Relaxed surfaces of RbP3Th2 (P-3m1)

Miller indices refer to the conventional cell with roughly a = 4.2 Å, c = 11.4 Å. A slab's termination, or an adsorbate's site, needn't be the most stable one. Unless it was free, the lattice is the bulk crystal's, which may come from another functional.

A (0001) slab (6 P, 2 Rb and 4 Th atoms), relaxed in r2SCAN+rVV10:
12
Lattice="4.26 0 0 0 7.3786 0 0 0 27.1469" pbc="T T F"
Rb 0 0.02 8.261
P 0 2.437 10.436
P 2.13 6.168 10.387
Th 0 4.901 11.748
Th 2.13 1.243 11.801
P 2.13 3.716 13.556
P 0 7.351 13.591
Th 0 2.447 15.346
Th 2.13 6.167 15.399
P 2.13 1.252 16.711
P 0 4.9 16.76
Rb 2.13 3.67 18.885

A (0001) slab (3 P, 1 Rb and 2 Th atoms), relaxed in r2SCAN+rVV10 with the first 3 atoms held:
6
Lattice="4.26 0 0 -2.13 3.6893 0 0 0 24.688" pbc="T T F"
P 0 2.46 10.409
Th 2.13 1.23 11.775
P 0 0 13.573
Rb 0 0 8.19
Th 0 2.46 15.44
P 2.13 1.23 16.667

A (01-12) slab (15 P, 5 Rb and 10 Th atoms), relaxed in r2SCAN+rVV10:
30
Lattice="4.26 0 0 0 13.4512 0 0 0 28.88" pbc="T T F"
P 2.13 2.789 7.982
Rb 0 13.443 8.008
Th 0 4.464 8.329
P 2.13 6.757 8.415
Th 0 8.765 8.544
P 2.13 10.6 8.571
P 0 4.689 11.114
Rb 2.13 1.971 11.286
Th 2.13 6.488 11.372
P 0 8.731 11.385
Th 2.13 10.93 11.374
P 0 12.724 11.635
P 2.13 6.797 14.17
Rb 0 4.047 14.44
Th 0 8.603 14.435
P 2.13 10.773 14.44
Th 0 12.943 14.445
P 2.13 1.298 14.71
P 0 8.822 17.245
Th 2.13 1.606 17.508
Th 2.13 10.616 17.506
P 0 12.815 17.495
Rb 2.13 6.124 17.594
P 0 3.406 17.766
P 2.13 10.946 20.309
Th 0 12.781 20.336
P 2.13 1.338 20.465
Th 0 3.631 20.551
P 2.13 5.306 20.898
Rb 0 8.103 20.872

A (01-13) slab (30 P, 10 Rb and 20 Th atoms), relaxed in r2SCAN+rVV10:
60
Lattice="8.52 0 0 -2.13 15.7794 0 0 0 29.0478" pbc="T T F"
Rb 6.391 15.345 7.873
P -0.021 12.979 8.836
P 4.281 12.981 8.836
Th 2.131 11.224 9.161
Th 6.389 11.177 9.183
P 0.015 9.212 9.435
P 4.245 9.21 9.434
P -0.001 5.25 9.713
P 4.262 5.279 9.734
Th 2.125 6.982 9.787
Th 6.396 6.98 9.782
Rb 2.178 2.629 10.427
Rb 6.342 2.629 10.428
P 6.39 15.754 11.327
P 2.13 15.736 11.392
Th 0.01 13.921 11.485
Th 4.25 13.921 11.485
P 2.131 11.763 11.952
P 6.39 11.76 11.958
Th 0.003 9.564 12.392
Th 4.257 9.561 12.389
P 2.128 7.744 12.475
P 6.392 7.749 12.466
Rb 0 5.126 13.136
Rb 4.261 5.137 13.151
P 2.125 2.526 13.972
P 6.395 2.527 13.974
Th 0 0.71 14.069
Th 4.26 0.707 14.092
P 0 14.359 14.524
P 4.26 14.359 14.524
Th 2.13 12.228 14.979
Th 6.39 12.232 14.956
P 0.005 10.413 15.076
P 4.255 10.412 15.073
Rb 2.13 7.813 15.912
Rb 6.389 7.801 15.896
P 0.002 5.194 16.573
P 4.258 5.189 16.582
Th 2.127 3.374 16.656
Th 6.393 3.378 16.658
P -0.001 1.175 17.096
P 4.26 1.178 17.09
Th -0.01 14.797 17.563
Th 4.27 14.797 17.563
P 2.13 12.964 17.72
P 6.39 12.982 17.656
Rb -0.048 10.309 18.621
Rb 4.308 10.309 18.62
Th 0.005 5.956 19.261
Th 4.254 5.959 19.266
P 2.131 7.688 19.335
P 6.388 7.66 19.313
P 2.115 3.727 19.613
P 6.405 3.728 19.614
Th -0.001 1.714 19.887
Th 4.261 1.761 19.865
P 0.021 15.739 20.212
P 4.239 15.737 20.212
Rb 2.129 13.373 21.175
